Relaxed surfaces of LaTaO4 (Cmc21)

Miller indices refer to the conventional cell with roughly a = 3.9 Å, b = 14.8 Å, c = 5.6 Å. A slab's termination, or an adsorbate's site, needn't be the most stable one. Unless it was free, the lattice is the bulk crystal's, which may come from another functional.

A (010) slab (4 La, 16 O and 4 Ta atoms), relaxed in r2SCAN:
24
Lattice="3.9522 0 0 0 5.6492 0 0 0 28.8502" pbc="T T F"
O 0 1.352 7.939
O 0 4.249 8.412
La 1.976 0.08 8.69
Ta 0 2.652 9.371
O 1.976 2.464 9.463
O 0 0.686 10.374
O 0 3.446 11.187
O 1.976 5.199 11.959
Ta 0 5.34 12.028
O 0 1.193 13.203
La 1.976 2.759 13.238
O 0 4.176 13.676
O 1.976 1.351 15.174
O 1.976 4.018 15.647
La 0 5.584 15.612
Ta 1.976 2.515 16.822
O 0 2.374 16.891
O 1.976 0.622 17.663
O 1.976 3.51 18.476
O 0 5.288 19.387
Ta 1.976 5.477 19.479
La 0 2.905 20.16
O 1.976 1.425 20.438
O 1.976 4.177 20.911

A (081) slab (12 La, 48 O and 12 Ta atoms), relaxed in r2SCAN with the first 30 atoms held:
72
Lattice="3.9522 0 0 -1.9761 23.7639 0 0 0 28.0756" pbc="T T F"
O 0 15.274 11.738
O 1.976 10.322 11.867
Ta 0 10.492 11.943
O 0 5.437 12.09
O 0 8.403 12.105
La 0 22.599 12.115
O 0 0.032 12.933
O 0 17.653 13.066
O 0 2.738 13.261
O 1.976 6.848 13.412
La 1.976 19.195 13.444
Ta 0 7.031 13.451
O 0 20.645 13.487
O 1.976 15.693 13.615
Ta 0 15.864 13.691
O 0 10.809 13.838
La 1.976 4.206 13.863
O 0 13.774 13.853
O 0 5.404 14.682
O 0 23.025 14.815
O 0 8.109 15.01
La 0 0.803 15.192
O 1.976 2.253 15.236
O 1.976 12.22 15.16
Ta 0 12.402 15.199
O 1.976 21.065 15.364
Ta 0 21.236 15.44
La 1.976 9.578 15.612
O 0 16.181 15.587
O 0 19.146 15.602
O 0 1.507 7.821
O 0 4.365 8.313
O 0 23.548 8.381
O 1.976 21.538 8.478
La 1.976 2.842 8.571
Ta 1.976 23.495 8.559
O 1.976 18.369 8.929
O 0 6.987 9.627
Ta 1.976 20.108 9.767
O 0 19.973 9.951
O 1.976 4.931 10.125
Ta 0 5.167 10.069
O 0 9.809 10.053
La 1.976 8.413 10.226
O 0 0.058 10.358
O 0 2.979 10.387
La 0 17.559 10.413
O 1.976 18.477 11.313
O 1.976 21.184 11.415
O 0 12.345 11.478
O 1.976 1.481 11.618
Ta 0 1.654 11.758
La 1.976 13.635 12.136
O 0 10.76 16.349
O 0 13.648 16.617
O 1.976 0.561 16.888
La 0 6.371 16.883
O 1.976 7.589 17.013
La 1.976 15.2 17.024
O 1.976 17.696 16.977
O 0 2.536 17.137
O 1.976 4.533 17.107
Ta 0 17.941 17.175
Ta 1.976 2.644 17.258
O 0 21.722 17.328
O 0 16.223 18.102
O 0 19.219 18.521
O 1.976 23.357 18.569
Ta 0 23.627 18.648
La 1.976 20.915 18.799
O 1.976 1.749 19.06
O 0 22.051 19.822
